Relaxed crystal structures

BaZr4Ru2Bi2 (P4/mmm), relaxed in r2SCAN:
{"group": "P4/mmm", "cell": {"a": 4.531, "c": 11.288}, "sites": [["Ba", "1a", 0, 0, 0], ["Bi", "2h", 0.5, 0.5, 0.1652], ["Zr", "4i", 0, 0.5, 0.3546], ["Ru", "1b", 0, 0, 0.5], ["Ru", "1d", 0.5, 0.5, 0.5]]}

BaZr4Tc3Sb (P4/nmm), relaxed in r2SCAN:
{"group": "P4/nmm", "origin": 2, "cell": {"a": 4.661, "c": 19.188}, "sites": [["Tc", "2c", 0.25, 0.25, 0.0001], ["Tc", "2c", 0.25, 0.25, 0.1727], ["Tc", "2c", 0.25, 0.25, 0.8247], ["Zr", "4f", 0.75, 0.25, 0.0845], ["Zr", "4f", 0.75, 0.25, 0.2513], ["Sb", "2c", 0.25, 0.25, 0.3659], ["Ba", "2c", 0.25, 0.25, 0.5786]]}

BaZr4Tc3As (P4/nmm), relaxed in r2SCAN:
{"group": "P4/nmm", "origin": 2, "cell": {"a": 4.655, "c": 19.868}, "sites": [["Tc", "2c", 0.25, 0.25, 0.0006], ["Tc", "2c", 0.25, 0.25, 0.167], ["Tc", "2c", 0.25, 0.25, 0.8317], ["Zr", "4f", 0.75, 0.25, 0.0811], ["Zr", "4f", 0.75, 0.25, 0.2414], ["As", "2c", 0.25, 0.25, 0.3264], ["Ba", "2c", 0.25, 0.25, 0.6004]]}

BaZr4Tc2RuSn (P4/nmm), relaxed in r2SCAN:
{"group": "P4/nmm", "origin": 2, "cell": {"a": 4.678, "c": 18.772}, "sites": [["Ru", "2c", 0.25, 0.25, 0.0004], ["Tc", "2c", 0.25, 0.25, 0.1739], ["Tc", "2c", 0.25, 0.25, 0.8247], ["Zr", "4f", 0.75, 0.25, 0.0865], ["Zr", "4f", 0.75, 0.25, 0.2553], ["Sn", "2c", 0.25, 0.25, 0.3641], ["Ba", "2c", 0.25, 0.25, 0.5723]]}

BaZr4Tc3Bi (P4/nmm), relaxed in r2SCAN:
{"group": "P4/nmm", "origin": 2, "cell": {"a": 4.673, "c": 19.437}, "sites": [["Tc", "2c", 0.25, 0.25, 0], ["Tc", "2c", 0.25, 0.25, 0.1704], ["Tc", "2c", 0.25, 0.25, 0.8271], ["Zr", "4f", 0.75, 0.25, 0.0833], ["Zr", "4f", 0.75, 0.25, 0.2476], ["Bi", "2c", 0.25, 0.25, 0.3655], ["Ba", "2c", 0.25, 0.25, 0.58]]}

SrZr4Tc3Bi (P4/nmm), relaxed in r2SCAN:
{"group": "P4/nmm", "origin": 2, "cell": {"a": 4.653, "c": 18.763}, "sites": [["Tc", "2c", 0.25, 0.25, 0], ["Tc", "2c", 0.25, 0.25, 0.1767], ["Tc", "2c", 0.25, 0.25, 0.8205], ["Zr", "4f", 0.75, 0.25, 0.0865], ["Zr", "4f", 0.75, 0.25, 0.2572], ["Bi", "2c", 0.25, 0.25, 0.3826], ["Sr", "2c", 0.25, 0.25, 0.5756]]}

BaSrZr8Tc6Bi2 (Pmma), relaxed in r2SCAN:
{"group": "Pmma", "cell": {"a": 6.592, "b": 6.593, "c": 19.114}, "sites": [["Tc", "2e", 0.25, 0, 0.0002], ["Tc", "2f", 0.25, 0.5, 1.0001], ["Tc", "2e", 0.25, 0, 0.1736], ["Tc", "2f", 0.25, 0.5, 0.8267], ["Tc", "2e", 0.25, 0, 0.8241], ["Tc", "2f", 0.25, 0.5, 0.1762], ["Zr", "8l", 0.0001, 0.2501, 0.0848], ["Zr", "8l", -0.0011, 0.2502, 0.2522], ["Bi", "2e", 0.25, 0, 0.3725], ["Bi", "2f", 0.25, 0.5, 0.6249], ["Ba", "2e", 0.25, 0, 0.5725], ["Sr", "2f", 0.25, 0.5, 0.4171]]}

BaZr4Re3Bi (P4/nmm), relaxed in PBEsol:
{"group": "P4/nmm", "origin": 2, "cell": {"a": 4.624, "c": 19.303}, "sites": [["Re", "2c", 0.25, 0.25, 0.0002], ["Re", "2c", 0.25, 0.25, 0.171], ["Re", "2c", 0.25, 0.25, 0.8273], ["Zr", "4f", 0.75, 0.25, 0.0845], ["Zr", "4f", 0.75, 0.25, 0.2507], ["Bi", "2c", 0.25, 0.25, 0.3673], ["Ba", "2c", 0.25, 0.25, 0.5781]]}

BaZr4Tc3Bi (P4/nmm), relaxed in PBEsol:
{"group": "P4/nmm", "origin": 2, "cell": {"a": 4.619, "c": 19.164}, "sites": [["Tc", "2c", 0.25, 0.25, 0.0001], ["Tc", "2c", 0.25, 0.25, 0.1708], ["Tc", "2c", 0.25, 0.25, 0.8269], ["Zr", "4f", 0.75, 0.25, 0.0839], ["Zr", "4f", 0.75, 0.25, 0.2496], ["Bi", "2c", 0.25, 0.25, 0.3663], ["Ba", "2c", 0.25, 0.25, 0.5784]]}

BaZr4NbRu2Bi (P4/nmm), relaxed in r2SCAN:
{"group": "P4/nmm", "origin": 2, "cell": {"a": 4.601, "c": 20.269}, "sites": [["Nb", "2c", 0.25, 0.25, 0], ["Ru", "2c", 0.25, 0.25, 0.1753], ["Ru", "2c", 0.25, 0.25, 0.823], ["Zr", "4f", 0.75, 0.25, 0.0936], ["Zr", "4f", 0.75, 0.25, 0.2552], ["Bi", "2c", 0.25, 0.25, 0.3659], ["Ba", "2c", 0.25, 0.25, 0.5778]]}

BaZr4Tc3Sb (I4/mmm), relaxed in r2SCAN:
{"group": "I4/mmm", "cell": {"a": 4.664, "c": 38.275}, "sites": [["Tc", "2a", 0, 0, 0], ["Tc", "2b", 0, 0, 0.5], ["Tc", "4e", 0, 0, 0.0864], ["Tc", "4e", 0, 0, 0.4121], ["Zr", "8g", 0, 0.5, 0.0422], ["Zr", "8g", 0, 0.5, 0.1258], ["Sb", "4e", 0, 0, 0.1833], ["Ba", "4e", 0, 0, 0.2891]]}

BaZr4Tc3Sb (Cmmm), relaxed in r2SCAN:
{"group": "Cmmm", "cell": {"a": 4.676, "b": 40.541, "c": 4.641}, "sites": [["Tc", "2a", 0, 0, 0], ["Tc", "2c", 0.5, 0, 0.5], ["Tc", "4i", 0, 0.0817, 0], ["Tc", "4j", 0, 0.4172, 0.5], ["Zr", "4j", 0, 0.0398, 0.5], ["Zr", "4j", 0, 0.1185, 0.5], ["Zr", "4i", 0, 0.4601, 0], ["Zr", "4i", 0, 0.3813, 0], ["Sb", "4i", 0, 0.1708, 0], ["Ba", "4j", 0, 0.2995, 0.5]]}
